Relaxed structures: F-43m ErAuSn(110) on P-4m2 Ga2AsP(100) [zincblende (110)]

2 cells of ErAuSn(110) on 3 of Ga2AsP(100), with [001] along [011]; the film is strained by +2.9% and +2.4% in the plane and −2.2% along its normal. The learned potential PET-MAD placed the film on the substrate, for up to three pairs of terminations. DFT then relaxed up to 6 Å on each side of the interface, with the rest of the substrate held and the rest of the film rigid, and the same atoms of each slab alone.

The interface (18 As, 20 Au, 20 Er, 36 Ga, 18 P and 20 Sn atoms), relaxed in r2SCAN+rVV10:
132
Lattice="3.9122 5.5611 0 -7.8245 5.5611 0 0 0 60.48" pbc="T T F"
As 0 0.17 7.754
As -3.912 5.731 7.754
As 0 5.731 7.754
Ga -5.869 4.547 8.489
Ga -1.956 4.547 8.489
Ga 1.956 4.547 8.489
Ga 0.007 1.435 9.876
Ga -3.906 6.996 9.876
Ga 0.007 6.996 9.876
P -1.951 2.784 10.023
P -5.863 8.345 10.023
P -1.951 8.345 10.023
As 0.004 0.038 11.915
As -3.908 5.599 11.915
As 0.004 5.599 11.915
Ga -1.952 4.15 11.973
Ga 1.96 4.15 11.973
Ga -1.952 9.711 11.973
Ga 0 1.439 13.901
P -1.956 2.781 13.901
P 1.956 2.781 13.901
Ga -3.912 7 13.901
Ga 0 7 13.901
P -1.956 8.342 13.901
As 0 0 15.857
Ga -1.956 4.122 15.857
Ga 1.956 4.122 15.857
As -3.912 5.561 15.857
As 0 5.561 15.857
Ga -1.956 9.683 15.857
Ga 0 1.439 17.813
P -1.956 2.781 17.813
P 1.956 2.781 17.813
Ga -3.912 7 17.813
Ga 0 7 17.813
P -1.956 8.342 17.813
As 0 0 19.769
Ga -1.956 4.122 19.769
Ga 1.956 4.122 19.769
As -3.912 5.561 19.769
As 0 5.561 19.769
Ga -1.956 9.683 19.769
Ga 0 1.439 21.725
P -1.956 2.781 21.725
P 1.956 2.781 21.725
Ga -3.912 7 21.725
Ga 0 7 21.725
P -1.956 8.342 21.725
As 0 0 23.681
Ga -1.956 4.122 23.681
Ga 1.956 4.122 23.681
As -3.912 5.561 23.681
As 0 5.561 23.681
Ga -1.956 9.683 23.681
P -1.965 2.744 25.55
Ga -3.933 7.026 25.635
Ga -0.005 6.986 25.643
Ga -0.005 1.423 25.668
P 1.946 2.79 25.669
P -1.965 8.354 25.662
Ga -2.025 4.187 27.366
As 0.014 5.468 27.556
As -3.948 5.603 27.591
Ga -1.997 9.721 27.625
As -0.022 0.068 27.703
Ga 2.011 4.068 27.687
P -2.116 2.925 29.269
Ga -0.083 7.018 29.379
P -2 8.329 29.542
Ga -0.35 1.502 29.711
P -5.689 8.277 29.748
Ga -3.787 6.681 29.798
Au -1.5 9.313 31.747
Er -2.484 3.771 31.768
Er -6.27 6.502 31.784
Sn -4.552 9.455 31.851
Sn -0.294 6.439 31.962
Au 2.558 6.499 32.069
Sn -4.448 5.115 34.106
Au -5.37 7.896 34.129
Er -2.474 7.893 34.053
Sn -0.469 2.387 34.177
Au -1.539 5.133 34.173
Er 1.394 5.057 34.253
Er -2.495 3.708 36.436
Er -6.407 6.488 36.436
Sn -0.507 6.535 36.436
Au 2.418 6.528 36.437
Sn -4.419 9.315 36.436
Au -1.494 9.308 36.437
Sn -0.507 2.364 38.723
Sn -4.419 5.144 38.723
Au -1.494 5.137 38.724
Er 1.417 5.098 38.723
Au -5.406 7.918 38.724
Er -2.495 7.878 38.723
Er -2.495 3.708 41.01
Er -6.407 6.488 41.01
Sn -0.507 6.535 41.01
Au 2.418 6.528 41.011
Sn -4.419 9.315 41.01
Au -1.494 9.308 41.011
Sn -0.507 2.364 43.297
Sn -4.419 5.144 43.297
Au -1.494 5.137 43.298
Er 1.417 5.098 43.297
Au -5.406 7.918 43.298
Er -2.495 7.878 43.297
Er -2.495 3.708 45.584
Er -6.407 6.488 45.584
Sn -0.507 6.535 45.584
Au 2.418 6.528 45.585
Sn -4.419 9.315 45.584
Au -1.494 9.308 45.585
Sn -0.507 2.364 47.871
Sn -4.419 5.144 47.871
Au -1.494 5.137 47.872
Er 1.417 5.098 47.871
Au -5.406 7.918 47.872
Er -2.495 7.878 47.871
Er -2.484 3.723 50.216
Er -6.396 6.504 50.216
Au 2.433 6.549 50.183
Sn -0.498 6.553 50.217
Sn -4.41 9.334 50.217
Au -1.48 9.33 50.183
Au -1.558 5.052 52.496
Er 1.424 5.116 52.47
Au -5.47 7.832 52.496
Er -2.488 7.896 52.47
Sn -0.517 2.365 52.659
Sn -4.429 5.145 52.659

The strained slab of F-43m ErAuSn(110) alone (20 Au, 20 Er and 20 Sn atoms), relaxed in r2SCAN+rVV10:
60
Lattice="3.9122 5.5611 0 -7.8245 5.5611 0 0 0 34.56" pbc="T T F"
Sn -0.575 6.541 6.837
Sn -4.487 9.321 6.836
Er -2.553 3.723 7.05
Er -6.465 6.503 7.049
Au 2.339 6.514 7.131
Au -1.574 9.295 7.131
Sn -0.536 2.418 9.265
Er 1.366 5.11 9.27
Sn -4.448 5.199 9.265
Au -1.545 5.152 9.285
Au -5.457 7.933 9.285
Er -2.546 7.891 9.27
Er -2.538 3.737 11.564
Er -6.45 6.517 11.564
Sn -0.551 6.564 11.564
Au 2.375 6.557 11.565
Sn -4.463 9.345 11.564
Au -1.537 9.337 11.565
Sn -0.55 2.393 13.851
Er 1.374 5.127 13.851
Sn -4.463 5.174 13.851
Au -1.538 5.167 13.852
Au -5.45 7.947 13.852
Er -2.538 7.908 13.851
Er -2.538 3.737 16.138
Er -6.45 6.517 16.138
Sn -0.551 6.564 16.138
Au 2.375 6.557 16.139
Sn -4.463 9.345 16.138
Au -1.537 9.337 16.139
Sn -0.55 2.393 18.424
Er 1.374 5.127 18.425
Sn -4.463 5.174 18.424
Au -1.538 5.167 18.426
Au -5.45 7.947 18.426
Er -2.538 7.908 18.425
Er -2.538 3.737 20.712
Er -6.45 6.517 20.712
Sn -0.551 6.564 20.712
Au 2.375 6.557 20.713
Sn -4.463 9.345 20.712
Au -1.537 9.337 20.713
Sn -0.55 2.393 22.998
Er 1.374 5.127 22.999
Sn -4.463 5.174 22.998
Au -1.538 5.167 23
Au -5.45 7.947 23
Er -2.538 7.908 22.999
Er -2.527 3.753 25.344
Er -6.439 6.533 25.344
Sn -0.541 6.583 25.345
Au 2.389 6.578 25.311
Sn -4.453 9.363 25.345
Au -1.523 9.359 25.311
Au -1.601 5.081 27.623
Er 1.38 5.145 27.598
Au -5.513 7.861 27.623
Er -2.532 7.926 27.598
Sn -0.56 2.394 27.787
Sn -4.472 5.174 27.787

The interface (18 As, 20 Au, 20 Er, 36 Ga, 18 P and 20 Sn atoms), relaxed in r2SCAN+rVV10:
132
Lattice="3.9122 5.5611 0 -7.8245 5.5611 0 0 0 60.48" pbc="T T F"
P -1.956 2.947 7.782
P 1.956 2.947 7.782
P -1.956 8.508 7.782
Ga -0.001 1.808 8.323
Ga -3.914 7.369 8.323
Ga -0.001 7.369 8.323
Ga -1.951 4.116 9.849
Ga 1.961 4.116 9.849
Ga -1.951 9.678 9.849
As -3.907 5.553 9.893
As 0.005 5.552 9.893
As -3.907 11.114 9.893
Ga 0.002 1.443 11.864
P -1.955 2.796 11.85
P 1.958 2.796 11.85
Ga -3.91 7.005 11.864
Ga 0.002 7.005 11.864
P -1.955 8.357 11.85
As 0 0 13.811
Ga -1.956 4.122 13.811
Ga 1.956 4.122 13.811
As -3.912 5.561 13.811
As 0 5.561 13.811
Ga -1.956 9.683 13.811
Ga 0 1.439 15.767
P -1.956 2.781 15.767
P 1.956 2.781 15.767
Ga -3.912 7 15.767
Ga 0 7 15.767
P -1.956 8.342 15.767
As 0 0 17.723
Ga -1.956 4.122 17.723
Ga 1.956 4.122 17.723
As -3.912 5.561 17.723
As 0 5.561 17.723
Ga -1.956 9.683 17.723
Ga 0 1.439 19.679
P -1.956 2.781 19.679
P 1.956 2.781 19.679
Ga -3.912 7 19.679
Ga 0 7 19.679
P -1.956 8.342 19.679
As 0 0 21.635
Ga -1.956 4.122 21.635
Ga 1.956 4.122 21.635
As -3.912 5.561 21.635
As 0 5.561 21.635
Ga -1.956 9.683 21.635
Ga 0 1.439 23.592
P -1.956 2.781 23.592
P 1.956 2.781 23.592
Ga -3.912 7 23.592
Ga 0 7 23.592
P -1.956 8.342 23.592
Ga 1.913 4.183 25.462
As -3.88 5.562 25.527
Ga -1.937 9.712 25.543
Ga -1.955 4.09 25.577
As -0.035 5.595 25.614
As 3.891 5.561 25.574
P 1.898 2.722 27.261
Ga -3.876 7.131 27.369
P -1.908 8.425 27.531
Ga -0.033 1.373 27.603
P -1.984 2.767 27.602
Ga -0.038 6.962 27.665
Ga 1.965 3.66 29.335
Ga -2.056 4.384 29.326
As -3.963 5.956 29.434
Ga -5.742 4.191 29.547
As -4.005 10.964 29.549
As 0.004 5.677 29.873
Er -2.133 6.725 31.63
Sn -0.104 1.273 31.824
Au -1.385 3.85 31.837
Sn -4.303 3.99 31.905
Er 1.573 4.04 31.941
Au -5.098 6.773 32.007
Er -2.286 2.515 34.1
Sn -0.351 5.362 34.136
Au -1.28 8.095 34.127
Sn -4.138 8.193 34.114
Er -6.17 5.319 34.16
Au 2.674 5.405 34.154
Sn -0.288 1.202 36.419
Er 1.636 3.936 36.419
Sn -4.201 3.983 36.419
Au -1.276 3.976 36.42
Er -2.276 6.717 36.419
Au -5.188 6.756 36.42
Er -2.276 2.546 38.706
Er -6.188 5.326 38.706
Sn -0.288 5.373 38.706
Au 2.637 5.366 38.707
Au -1.276 8.147 38.707
Sn -4.201 8.154 38.706
Sn -0.288 1.202 40.993
Er 1.636 3.936 40.993
Sn -4.201 3.983 40.993
Au -1.276 3.976 40.994
Er -2.276 6.717 40.993
Au -5.188 6.756 40.994
Er -2.276 2.546 43.28
Er -6.188 5.326 43.28
Sn -0.288 5.373 43.28
Au 2.637 5.366 43.281
Au -1.276 8.147 43.281
Sn -4.201 8.154 43.28
Sn -0.288 1.202 45.567
Er 1.636 3.936 45.567
Sn -4.201 3.983 45.567
Au -1.276 3.976 45.568
Er -2.276 6.717 45.567
Au -5.188 6.756 45.568
Er -2.276 2.546 47.854
Er -6.188 5.326 47.854
Sn -0.288 5.373 47.854
Au 2.637 5.366 47.855
Au -1.276 8.147 47.855
Sn -4.201 8.154 47.854
Sn -0.279 1.221 50.2
Sn -4.191 4.002 50.2
Au -1.261 3.997 50.166
Er 1.647 3.952 50.2
Er -2.265 6.733 50.2
Au -5.173 6.778 50.166
Er -2.27 2.564 52.453
Er -6.182 5.344 52.453
Au 2.573 5.28 52.479
Au -1.339 8.061 52.479
Sn -0.298 5.374 52.642
Sn -4.21 8.154 52.642
